Relaxed structures from a DFT study of these cases:
- tetrakis(dimethylamido)hafnium adsorbed on a full inhibitor layer of butylamine (bound by BuNH2 + OH* → C4H10N* + H2O; 4.2 per nm²) on amorphous HfO2 with 6.7 OH per nm²
- the reaction Hf(NMe2)4 → HfC8H24N4(H)* (in which the surface's O-H bond parts, with what it took from the surface in brackets; Hf(NMe2)4 = tetrakis(dimethylamido)hafnium) at a full inhibitor layer of butylamine (bound by BuNH2 + OH* → C4H10N* + H2O; 4.2 per nm²) on amorphous HfO2 with 6.7 OH per nm²
- the reaction [C4H9N]H* + Hf(NMe2)4 → [C4H9N]Hf(NMe2)3* + HNMe2 (Hf(NMe2)4 = tetrakis(dimethylamido)hafnium) at a full inhibitor layer of butylamine (bound by BuNH2 + OH* → C4H10N* + H2O; 4.2 per nm²) on amorphous HfO2 with 6.7 OH per nm²
- the reaction O-H* + Hf(NMe2)4 → O-Hf(NMe2)3* + HNMe2 (Hf(NMe2)4 = tetrakis(dimethylamido)hafnium) at a full inhibitor layer of butylamine (bound by BuNH2 + OH* → C4H10N* + H2O; 4.2 per nm²) on amorphous HfO2 with 6.7 OH per nm²
- tetrakis(dimethylamido)hafnium adsorbed on a full inhibitor layer of butylamine (bound by BuNH2 + OH* → C4H10N* + H2O; 4.2 per nm²), less one molecule per cell, on amorphous HfO2 with 6.7 OH per nm²
- the reaction O-H* + Hf(NMe2)4 → O-Hf(NMe2)3* + HNMe2 (Hf(NMe2)4 = tetrakis(dimethylamido)hafnium) at a full inhibitor layer of butylamine (bound by BuNH2 + OH* → C4H10N* + H2O; 4.2 per nm²), less one molecule per cell, on amorphous HfO2 with 6.7 OH per nm²
- the reaction Hf(NMe2)4 → HfC8H24N4(H)* (in which the surface's O-H bond parts, with what it took from the surface in brackets; Hf(NMe2)4 = tetrakis(dimethylamido)hafnium) at a full inhibitor layer of butylamine (bound by BuNH2 + OH* → C4H10N* + H2O; 4.2 per nm²), less one molecule per cell, on amorphous HfO2 with 6.7 OH per nm²
- the reaction [C4H10N]* + Hf(NMe2)4 → NMe2* + [C4H10N]Hf(NMe2)3 (Hf(NMe2)4 = tetrakis(dimethylamido)hafnium) at a full inhibitor layer of butylamine (bound by BuNH2 + OH* → C4H10N* + H2O; 4.2 per nm²), less one molecule per cell, on amorphous HfO2 with 6.7 OH per nm²

They can include metastable forms and reference structures, such as a clean host or a free molecule. Learned potentials proposed many of the starting structures, and made any amorphous part.

A slab (C28H83Hf29N9O58), relaxed in r2SCAN+rVV10 with the first 49 atoms held:
207
Lattice="11.0452 0 0 -0.3012 10.8186 0 0 0 35" pbc="T T F"
H 3.936 6.808 6
O 4.147 7.473 6.655
H 0.503 1.544 7.021
H 2.618 3.776 7.005
O 1.034 0.885 7.479
O 1.971 3.436 7.627
H 6.892 8.544 7.691
O 1.544 9.102 7.87
O 9.528 8.735 8.066
Hf 3.057 7.979 8.209
H 4.377 10.627 8.22
O 2.018 6.307 8.3
O 4.565 9.685 8.311
O 6.901 8.257 8.61
Hf -0.088 9.996 8.559
O 10.165 4.413 8.75
Hf 2.333 1.742 8.914
O 4.261 1.958 8.916
Hf 1.026 4.792 8.981
H 6.879 6.044 8.958
O 9.872 0.572 9.287
O 6.962 5.309 9.578
O 7.571 2.533 9.751
Hf 8.725 8.243 9.782
O 1.72 0.124 9.932
Hf 5.617 9.168 10.042
O 1.548 3.061 10.13
Hf 8.717 4.309 10.109
O 3.958 7.954 10.117
Hf 5.618 2.347 10.356
O 9.403 6.454 10.389
O 10.53 9.066 10.431
O 5.564 0.263 10.567
Hf 8.797 1.012 10.78
O 7.66 9.826 10.836
O 0.983 5.385 10.872
O 5.046 4.194 10.951
O 6.887 7.56 10.973
O 9.74 2.813 11.216
Hf 6.206 5.764 11.69
O 1.466 8.172 11.661
Hf 0.733 10.249 11.7
Hf -0.152 6.857 11.828
Hf 0.517 3.438 11.92
O 7.726 4.499 11.956
O 4.279 2.079 12.061
O 6.846 1.814 12.203
Hf 3.387 7.977 12.179
O 5.192 9.052 12.168
O 9.984 0.181 12.251
O 1.01 1.496 12.364
O 4.175 6.118 12.351
O 2.798 10.189 12.538
Hf 5.146 0.29 12.629
O 10.286 5.034 12.597
Hf 7.373 8.685 12.749
Hf 4.036 3.962 12.811
O 9.401 8.101 12.786
O 2.073 4 13.159
O 6.735 6.887 13.463
O 6.699 10.462 13.482
Hf 7.488 3.154 13.576
O 5.797 4.295 13.624
O 0.449 9.914 13.725
O 0.387 6.872 13.904
Hf 10.8 1.071 13.994
O 8.869 1.744 14.24
O -0.051 3.155 14.235
O 3 8.124 14.245
O 4.458 0.09 14.537
Hf 10.24 5.145 14.582
Hf 10.151 8.609 14.734
O 8.296 4.693 14.84
Hf 2.241 10.103 14.767
O 3.864 2.814 14.949
O 7.931 8.753 14.857
H 5.742 4.959 14.972
Hf 7.914 0.152 15.125
O 1.571 1.22 15.125
O 6.569 1.897 15.054
Hf 1.868 3.358 15.155
O 3.195 5.247 15.154
Hf 7.471 6.678 15.386
Hf 1.894 6.83 15.358
O 9.623 10.522 15.368
O 9.497 6.84 15.603
O 0.753 5.047 15.831
O 5.849 5.416 15.881
O 0.952 8.631 15.864
Hf 4.889 1.458 15.965
O 6.224 10.76 16.665
N 3.183 10.599 16.813
H 9.18 1.977 16.888
H 7.277 3.141 16.946
Hf 4.17 4.912 16.944
H 3.887 9.856 16.856
H 6.115 9.847 16.976
O 2.888 6.675 17.203
N 2.468 3.449 17.334
N 6.983 7.492 17.253
H 8.393 9.021 17.368
H 2.784 2.513 17.588
N 5.286 3.021 17.586
H 9.112 0.53 17.929
C 9.442 1.571 17.874
H 10.535 1.554 17.918
C 6.723 3.254 17.879
H 6.363 6.95 17.853
H 2.788 7.172 18.017
C 7.895 8.307 18.041
H 1.938 0.452 18.053
H 9.405 6.788 18.087
C 2.461 10.545 18.088
H 6.902 4.293 18.194
H 1.977 9.566 18.222
H 0.551 3.377 18.281
H 1.356 4.927 18.323
C 1.532 3.853 18.411
H 10.539 8.977 18.384
H 4.83 2.836 18.48
H 6.971 1.299 18.74
N 4.728 5.629 18.817
C 8.996 7.538 18.773
H 7.355 8.93 18.777
C 7.285 2.328 18.947
H 9.133 3.443 18.904
C 8.812 2.396 18.988
H 4.549 7.705 19.113
H 4.074 1.043 19.164
C 10.122 8.447 19.25
H 4.252 10.186 19.226
C 3.675 0.026 19.274
H 5.359 5.005 19.313
H 0.607 6.919 19.284
H 8.565 6.991 19.622
C 4.437 6.761 19.674
H 2.27 2.438 19.846
C 2.076 3.518 19.794
H 6.854 2.595 19.923
H 3.043 4.021 19.919
H 9.721 9.214 19.92
H 9.169 2.049 19.961
H 3.392 6.74 20.04
C 0.183 7.676 19.953
H 0.994 8.33 20.28
H 8.2 0.043 20.522
H 6.395 6.778 20.53
H 2.034 0.383 20.623
C 2.717 10.717 20.642
H 10.636 0.674 20.65
H 0.195 3.369 20.838
H -0.199 7.154 20.835
C 1.145 3.907 20.935
H 0.9 4.971 20.854
H 9.429 5.037 20.903
C 5.358 6.816 20.885
H 2.528 9.661 20.858
H 8.051 3.958 21.156
H 5.449 8.935 21.164
H 5.201 5.91 21.487
H 4.043 1.571 21.558
C 8.649 4.748 21.623
C 7.934 10.801 21.621
C 3.871 0.507 21.745
C 10.535 0.633 21.748
C 5.167 8.052 21.75
H 4.85 0.025 21.795
H 7.991 5.62 21.762
H 8.194 9.76 21.873
H 7.229 0.181 21.998
H 4.104 8.172 21.991
H 10.564 10.447 22.059
N 9.184 0.917 22.186
H 0.198 1.357 22.163
C 1.764 3.63 22.3
H 2.079 2.587 22.386
H 2.654 4.247 22.457
H 3.4 0.412 22.726
H 7.043 7.866 22.82
N 9.198 4.305 22.887
H 10.742 5.755 22.957
C 5.981 8.004 23.035
H 1.063 3.834 23.112
H 4.959 2.965 23.239
H 6.189 4.244 23.288
Hf 8.827 2.412 23.545
C 9.901 5.375 23.558
H 5.876 8.923 23.614
H 5.662 7.171 23.667
C 5.803 3.37 23.816
H 9.235 6.231 23.753
N 6.849 2.389 23.991
H 5.588 0.69 24.16
H 0.368 0.853 24.461
H 10.302 5.034 24.515
C 6.393 1.21 24.701
H 7.214 0.492 24.829
H 5.395 3.711 24.781
N 9.933 2.128 25.23
C 0.08 1.329 25.401
H 6.013 1.454 25.705
H 0.931 1.937 25.743
H 10.978 0.53 26.144
H 8.594 3.319 26.331
C 9.508 2.735 26.476
H 10.276 3.412 26.88
H 9.3 1.979 27.249

A slab (C28H83Hf29N9O58), relaxed in r2SCAN+rVV10 with the first 49 atoms held:
207
Lattice="11.0452 0 0 -0.3012 10.8186 0 0 0 35" pbc="T T F"
H 3.936 6.808 6
O 4.147 7.473 6.655
H 0.503 1.544 7.021
H 2.618 3.776 7.005
O 1.034 0.885 7.479
O 1.971 3.436 7.627
H 6.892 8.544 7.691
O 1.544 9.102 7.87
O 9.528 8.735 8.066
Hf 3.057 7.979 8.209
H 4.377 10.627 8.22
O 2.018 6.307 8.3
O 4.565 9.685 8.311
O 6.901 8.257 8.61
Hf -0.088 9.996 8.559
O 10.165 4.413 8.75
Hf 2.333 1.742 8.914
O 4.261 1.958 8.916
Hf 1.026 4.792 8.981
H 6.879 6.044 8.958
O 9.872 0.572 9.287
O 6.962 5.309 9.578
O 7.571 2.533 9.751
Hf 8.725 8.243 9.782
O 1.72 0.124 9.932
Hf 5.617 9.168 10.042
O 1.548 3.061 10.13
Hf 8.717 4.309 10.109
O 3.958 7.954 10.117
Hf 5.618 2.347 10.356
O 9.403 6.454 10.389
O 10.53 9.066 10.431
O 5.564 0.263 10.567
Hf 8.797 1.012 10.78
O 7.66 9.826 10.836
O 0.983 5.385 10.872
O 5.046 4.194 10.951
O 6.887 7.56 10.973
O 9.74 2.813 11.216
Hf 6.206 5.764 11.69
O 1.466 8.172 11.661
Hf 0.733 10.249 11.7
Hf -0.152 6.857 11.828
Hf 0.517 3.438 11.92
O 7.726 4.499 11.956
O 4.279 2.079 12.061
O 6.846 1.814 12.203
Hf 3.387 7.977 12.179
O 5.192 9.052 12.168
O 9.978 0.183 12.255
O 4.175 6.119 12.349
O 1.008 1.495 12.361
O 2.796 10.19 12.538
Hf 5.15 0.292 12.63
O 10.282 5.035 12.59
Hf 4.037 3.961 12.812
O 9.399 8.102 12.788
Hf 7.372 8.684 12.751
O 2.074 4.011 13.156
O 6.736 6.887 13.465
O 6.701 10.462 13.486
Hf 7.482 3.153 13.582
O 5.797 4.298 13.625
O 0.444 9.914 13.724
O 0.385 6.872 13.9
Hf 10.792 1.07 13.993
O -0.054 3.154 14.219
O 3 8.123 14.245
O 8.863 1.745 14.26
O 4.462 0.076 14.54
Hf 10.236 5.143 14.573
Hf 10.148 8.61 14.736
O 8.294 4.693 14.84
Hf 2.241 10.099 14.758
O 3.859 2.806 14.919
O 7.929 8.752 14.862
H 5.736 4.963 14.983
Hf 7.905 0.15 15.135
O 1.563 1.223 15.116
O 6.558 1.897 15.057
Hf 1.87 3.352 15.142
O 3.206 5.255 15.16
Hf 7.475 6.675 15.392
Hf 1.89 6.824 15.352
O 9.618 10.523 15.376
O 9.502 6.838 15.602
O 0.754 5.04 15.81
O 5.849 5.418 15.89
O 0.953 8.629 15.858
Hf 4.87 1.456 15.959
O 6.2 10.76 16.668
N 3.111 10.66 16.822
H 7.257 3.053 17.005
Hf 4.163 4.936 16.961
H 6.087 9.847 16.98
H 3.756 9.886 17.007
H 9.19 1.888 17.061
O 2.829 6.649 17.224
N 2.465 3.463 17.326
N 7.018 7.471 17.271
H 8.461 8.97 17.416
H 2.839 2.554 17.596
N 5.244 3.022 17.596
H 1.795 0.737 17.787
C 6.682 3.215 17.918
H 6.382 6.936 17.86
H 2.709 7.145 18.037
H 1.557 9.824 17.994
C 2.187 10.723 17.962
H 8.926 0.437 18.061
C 9.342 1.449 18.055
H 0.98 4.722 18.093
H 9.437 6.739 18.107
C 7.936 8.263 18.076
H 10.422 1.345 18.186
H 6.889 4.256 18.206
H 0.637 3.02 18.309
C 1.442 3.768 18.351
H 4.773 2.83 18.482
H 10.536 8.935 18.575
H 6.821 1.278 18.838
N 4.758 5.707 18.802
C 9.005 7.454 18.816
H 7.399 8.891 18.809
C 7.169 2.3 19.03
C 8.693 2.302 19.14
H 9.067 3.332 19.079
H 4.628 7.794 19.079
C 3.189 0.076 19.303
H 3.856 0.949 19.263
H 5.395 5.106 19.316
H 0.591 6.781 19.284
C 10.122 8.323 19.386
H 3.546 10.032 19.48
C 4.43 6.855 19.624
H 8.535 6.865 19.615
C 1.991 3.813 19.772
H 2.628 2.935 19.946
H 2.646 4.684 19.885
H 3.353 6.871 19.884
H 6.711 2.611 19.98
C 0.188 7.492 20.012
H 8.984 1.934 20.127
H 9.716 9.023 20.126
H 1.555 1.077 20.269
H 1.017 8.107 20.373
C 2.222 0.231 20.468
H 1.273 10.169 20.526
H 0.226 4.692 20.611
H 0.256 2.949 20.705
H 6.279 6.898 20.704
H 7.699 10.775 20.685
C 0.883 3.841 20.815
H -0.183 6.914 20.863
C 5.205 6.881 20.932
H 10.364 0.63 21.054
H 9.225 5.035 21.217
H 7.849 3.932 21.313
H 5.141 8.99 21.324
H 5.011 5.941 21.466
H 3.587 1.321 21.747
C 2.94 0.439 21.793
C 4.852 8.059 21.826
C 7.604 10.741 21.782
C 8.384 4.722 21.852
H 7.701 5.582 21.938
H 3.763 8.101 21.948
H 6.858 0.113 22.031
H 3.275 10.402 22.03
C 10.162 0.633 22.136
H 7.846 9.712 22.09
C 1.412 3.927 22.239
N 8.767 0.888 22.428
H 1.969 4.856 22.395
H 2.092 3.099 22.453
H 10.19 10.472 22.523
H 2.243 0.579 22.622
H 10.806 1.4 22.582
H 4.547 3.165 22.848
H 0.601 3.893 22.969
H 6.602 7.915 23.098
N 8.818 4.263 23.155
H 5.816 4.363 23.158
C 5.516 7.98 23.193
H 10.333 5.727 23.365
C 5.298 3.5 23.58
Hf 8.262 2.388 23.731
H 5.18 7.093 23.737
H 5.287 8.855 23.804
H 4.875 0.832 23.874
N 6.242 2.456 23.903
C 9.46 5.321 23.901
H 8.774 6.164 24.076
C 5.615 1.31 24.532
H 4.745 3.841 24.47
H 6.365 0.549 24.785
H 9.804 4.955 24.871
H 10.583 0.655 24.98
H 5.1 1.585 25.465
N 9.096 2.022 25.548
C 10.186 1.133 25.879
H -0.032 1.67 26.367
H 7.701 3.308 26.456
H 9.868 0.334 26.566
C 8.538 2.656 26.726
H 9.285 3.274 27.247
H 8.162 1.917 27.45

A slab (C28H83Hf29N9O58), relaxed in r2SCAN+rVV10 with the first 49 atoms held:
207
Lattice="11.0452 0 0 -0.3012 10.8186 0 0 0 35" pbc="T T F"
H 3.936 6.808 6
O 4.147 7.473 6.655
H 0.503 1.544 7.021
H 2.618 3.776 7.005
O 1.034 0.885 7.479
O 1.971 3.436 7.627
H 6.892 8.544 7.691
O 1.544 9.102 7.869
O 9.528 8.735 8.066
Hf 3.057 7.979 8.209
H 4.377 10.627 8.22
O 2.018 6.307 8.3
O 4.565 9.685 8.311
O 6.901 8.257 8.61
Hf -0.088 9.996 8.559
O 10.165 4.413 8.75
Hf 2.333 1.742 8.914
O 4.261 1.958 8.916
Hf 1.026 4.792 8.981
H 6.879 6.044 8.958
O 9.872 0.572 9.287
O 6.962 5.309 9.578
O 7.571 2.533 9.751
Hf 8.725 8.243 9.782
O 1.72 0.124 9.932
Hf 5.617 9.168 10.042
O 1.548 3.061 10.13
Hf 8.717 4.309 10.109
O 3.958 7.954 10.117
Hf 5.618 2.347 10.356
O 9.403 6.454 10.389
O 10.53 9.066 10.431
O 5.564 0.263 10.567
Hf 8.797 1.012 10.78
O 7.66 9.826 10.836
O 0.983 5.385 10.872
O 5.046 4.194 10.951
O 6.887 7.56 10.973
O 9.74 2.813 11.216
Hf 6.206 5.764 11.69
O 1.466 8.172 11.661
Hf 0.733 10.249 11.7
Hf -0.152 6.857 11.828
Hf 0.517 3.438 11.92
O 7.726 4.499 11.956
O 4.279 2.079 12.061
O 6.846 1.814 12.203
Hf 3.387 7.977 12.179
O 5.192 9.052 12.168
O 9.985 0.181 12.249
O 1.012 1.497 12.362
O 4.174 6.119 12.35
O 2.799 10.191 12.541
Hf 5.147 0.29 12.631
O 10.282 5.035 12.591
Hf 4.036 3.959 12.812
O 9.4 8.103 12.787
Hf 7.37 8.684 12.751
O 2.073 4.012 13.159
O 6.735 6.887 13.463
O 6.698 10.462 13.488
Hf 7.482 3.154 13.579
O 5.796 4.3 13.624
O 0.448 9.915 13.725
O 0.385 6.872 13.9
Hf 10.794 1.07 13.99
O 8.863 1.742 14.244
O -0.053 3.153 14.222
O 3.002 8.125 14.247
O 4.461 0.085 14.544
Hf 10.235 5.142 14.573
Hf 10.148 8.61 14.732
O 8.294 4.691 14.844
Hf 2.242 10.102 14.765
O 3.86 2.806 14.917
O 7.927 8.751 14.863
H 5.723 4.976 14.981
Hf 7.906 0.153 15.136
O 1.563 1.224 15.12
O 6.565 1.901 15.061
Hf 1.872 3.352 15.146
O 3.204 5.256 15.167
Hf 7.474 6.676 15.39
Hf 1.889 6.826 15.351
O 9.619 10.521 15.366
O 9.502 6.838 15.6
O 0.753 5.04 15.81
O 5.837 5.434 15.885
O 0.955 8.632 15.859
Hf 4.875 1.464 15.963
O 6.198 10.763 16.669
N 3.123 10.665 16.83
H 9.078 1.906 16.869
H 7.257 3.138 16.947
Hf 4.159 4.951 16.971
H 3.773 9.892 17.005
H 6.082 9.852 16.983
O 2.817 6.654 17.228
N 2.469 3.461 17.337
N 7.026 7.462 17.274
H 8.454 8.971 17.391
H 2.865 2.563 17.611
N 5.264 3.053 17.59
H 1.811 0.727 17.814
H 8.926 0.47 17.925
H 10.418 1.388 17.87
C 9.331 1.484 17.851
C 6.705 3.286 17.876
H 6.389 6.934 17.869
H 0.869 4.618 18.026
H 2.675 7.145 18.039
C 2.234 10.741 17.996
H 9.398 6.676 18.097
C 7.953 8.257 18.062
H 1.633 9.825 18.084
H 6.891 4.333 18.156
H 10.61 8.833 18.242
C 1.421 3.733 18.346
H 0.697 2.906 18.356
H 4.82 2.856 18.488
H 6.876 1.37 18.831
N 4.758 5.737 18.807
C 9.056 7.465 18.776
H 7.427 8.88 18.807
H 9.168 3.383 18.854
C 7.255 2.388 18.974
C 8.783 2.362 18.968
H 4.607 7.827 19.031
H 0.642 6.73 19.123
H 3.913 1.066 19.195
C 10.246 8.341 19.152
C 3.28 0.173 19.303
H 5.39 5.143 19.337
H 3.676 10.163 19.487
C 4.424 6.901 19.604
H 8.645 6.966 19.664
C 1.937 3.934 19.765
H 2.52 4.86 19.814
C 0.34 7.551 19.78
H 9.925 9.141 19.83
H 9.143 2.003 19.935
H 6.883 2.731 19.95
H 3.349 6.913 19.871
H 2.632 3.127 20.03
H 1.218 8.177 19.965
H 1.622 1.127 20.271
H 7.994 0.014 20.42
H 0.048 4.701 20.416
C 2.363 0.355 20.505
H 6.274 6.995 20.684
H 0.046 7.11 20.737
H 1.491 10.255 20.677
H 10.418 0.505 20.787
H 0.279 3.008 20.779
C 0.791 3.978 20.767
H 8.771 4.176 20.928
C 5.2 6.983 20.909
H 5.149 9.106 21.2
H 7.571 5.345 21.511
H 5.006 6.07 21.489
C 7.605 10.758 21.514
H 3.673 1.674 21.62
C 4.841 8.205 21.741
H 6.883 0.2 21.792
C 3.121 0.741 21.768
C 8.519 4.843 21.752
H 9.292 5.626 21.8
H 3.75 8.266 21.843
H 7.771 9.698 21.771
C 10.216 0.427 21.866
H 3.547 10.792 22.044
N 8.853 0.802 22.187
C 1.233 4.345 22.176
H 1.707 5.331 22.191
H 10.129 10.202 22.153
H 10.933 1.071 22.385
H 2.448 0.885 22.617
H 1.961 3.624 22.562
H 0.385 4.364 22.866
N 8.427 4.11 22.988
H 6.569 8.095 23.048
C 5.482 8.189 23.122
H 5.639 3.387 23.506
Hf 8.492 2.195 23.637
H 5.116 7.344 23.71
H 5.267 9.103 23.677
H 4.604 2.017 23.939
H 7.18 5.523 23.966
C 8.123 4.977 24.113
C 5.47 2.614 24.261
H 8.916 5.72 24.289
N 6.65 1.789 24.422
H 9.461 10.692 24.863
N 9.991 1.962 25.003
H 8.014 4.396 25.041
H 5.587 0.108 25.141
H 0.368 0.406 25.2
H 5.185 3.114 25.201
H 10.553 3.959 25.321
C 10.353 0.618 25.408
C 6.433 0.756 25.413
H 0.845 2.805 25.393
H 7.315 0.118 25.515
C 10.828 2.952 25.642
H 6.211 1.176 26.406
H 10.19 0.451 26.483
H 10.744 2.914 26.739

A slab (C20H59Hf28N5O58), relaxed in r2SCAN+rVV10 with the first 49 atoms held:
170
Lattice="11.0452 0 0 -0.3012 10.8186 0 0 0 30" pbc="T T F"
H 3.936 6.808 6
O 4.147 7.473 6.655
H 0.503 1.544 7.021
H 2.618 3.776 7.005
O 1.034 0.885 7.479
O 1.971 3.436 7.627
H 6.892 8.544 7.691
O 1.544 9.102 7.87
O 9.528 8.735 8.066
Hf 3.057 7.979 8.209
H 4.377 10.627 8.22
O 2.018 6.307 8.3
O 4.565 9.685 8.312
O 6.901 8.257 8.61
Hf -0.088 9.996 8.559
O 10.165 4.413 8.75
Hf 2.333 1.742 8.914
O 4.261 1.958 8.916
Hf 1.026 4.792 8.981
H 6.879 6.044 8.958
O 9.872 0.572 9.287
O 6.962 5.309 9.578
O 7.571 2.533 9.751
Hf 8.725 8.243 9.782
O 1.72 0.124 9.932
Hf 5.617 9.168 10.042
O 1.548 3.061 10.13
Hf 8.717 4.309 10.109
O 3.958 7.954 10.117
Hf 5.618 2.347 10.356
O 9.403 6.454 10.389
O 10.53 9.066 10.431
O 5.564 0.263 10.567
Hf 8.797 1.012 10.78
O 7.66 9.826 10.836
O 0.983 5.385 10.872
O 5.046 4.194 10.951
O 6.887 7.56 10.973
O 9.74 2.813 11.216
Hf 6.206 5.764 11.69
O 1.466 8.172 11.661
Hf 0.733 10.249 11.7
Hf -0.152 6.857 11.828
Hf 0.517 3.438 11.92
O 7.726 4.499 11.956
O 4.279 2.079 12.061
O 6.846 1.814 12.203
Hf 3.387 7.977 12.179
O 5.192 9.052 12.168
O 9.98 0.183 12.254
O 4.175 6.118 12.35
O 1.01 1.496 12.364
O 2.796 10.189 12.536
Hf 5.146 0.29 12.629
O 10.284 5.035 12.593
Hf 4.038 3.962 12.812
O 9.399 8.102 12.787
Hf 7.372 8.683 12.751
O 2.075 4.009 13.156
O 6.734 6.885 13.465
O 6.7 10.462 13.481
Hf 7.484 3.153 13.579
O 5.797 4.296 13.628
O 0.444 9.913 13.725
O 0.387 6.872 13.9
Hf 10.797 1.07 13.995
O -0.051 3.155 14.225
O 3 8.123 14.243
O 8.867 1.747 14.254
O 4.458 0.081 14.537
Hf 10.24 5.144 14.576
Hf 10.149 8.609 14.736
O 8.296 4.691 14.84
Hf 2.238 10.099 14.766
O 3.861 2.806 14.932
O 7.927 8.751 14.861
H 5.736 4.951 14.998
Hf 7.91 0.151 15.126
O 1.567 1.218 15.124
O 6.564 1.897 15.056
Hf 1.87 3.354 15.144
O 3.204 5.244 15.164
Hf 7.472 6.667 15.388
Hf 1.897 6.825 15.354
O 9.619 10.524 15.375
O 9.497 6.837 15.597
O 0.756 5.047 15.817
O 5.851 5.403 15.905
O 0.95 8.626 15.861
Hf 4.88 1.455 15.959
O 6.218 10.76 16.665
N 3.168 10.6 16.809
H 3.877 9.862 16.867
H 7.269 3.03 17.037
Hf 4.161 4.909 16.967
H 6.11 9.849 16.982
H 9.225 2.023 17.102
O 2.884 6.679 17.203
N 2.451 3.451 17.325
N 7.012 7.467 17.267
H 8.386 9.028 17.391
H 2.751 2.514 17.595
N 5.251 2.999 17.604
C 6.687 3.175 17.949
H 6.402 6.914 17.866
H 1.867 0.408 17.999
H 9.012 0.48 17.963
H 9.524 6.889 18.047
H 2.771 7.169 18.019
C 9.378 1.506 18.057
H 0.462 3.442 18.113
C 7.909 8.295 18.057
C 2.422 10.543 18.071
H 10.459 1.442 18.21
H 1.982 9.545 18.219
C 1.454 3.856 18.345
H 6.892 4.208 18.265
H 1.337 4.94 18.298
H 4.765 2.801 18.478
H 10.489 9.11 18.594
H 6.807 1.212 18.82
N 4.697 5.619 18.848
C 9.032 7.545 18.773
H 7.358 8.896 18.803
C 7.152 2.227 19.048
H 4.509 7.7 19.008
H 3.885 1.148 19.186
C 8.671 2.22 19.205
H 4.233 10.347 19.211
C 3.594 0.093 19.269
H 9.033 3.252 19.282
H 5.267 4.967 19.38
H 0.649 7.061 19.374
C 10.065 8.481 19.387
H 8.608 6.894 19.549
C 1.855 3.431 19.748
C 4.487 6.808 19.654
H 1.935 2.336 19.781
H 6.677 2.521 19.994
H 2.854 3.831 19.967
H 8.937 1.728 20.146
H 3.497 6.805 20.148
C 0.135 7.718 20.084
H 9.578 9.162 20.097
H 6.539 6.917 20.24
H 0.877 8.385 20.526
H 1.916 0.225 20.619
H 10.913 3.535 20.558
C 2.652 10.684 20.631
C 5.558 6.985 20.723
C 0.871 3.893 20.814
H 0.819 4.985 20.801
H 5.496 9.124 20.753
H 2.596 9.608 20.823
H 10.782 7.085 20.882
H 5.5 6.146 21.43
C 5.459 8.302 21.476
H 3.74 1.633 21.602
C 3.727 0.55 21.749
H 4.765 0.208 21.769
H 4.482 8.374 21.969
H 7.551 8.443 22.016
C 1.243 3.411 22.21
H 1.267 2.32 22.254
H 2.233 3.773 22.5
C 6.572 8.478 22.5
H 3.29 0.352 22.73
H 0.529 3.76 22.958
H 6.491 9.432 23.024
H 6.544 7.683 23.249
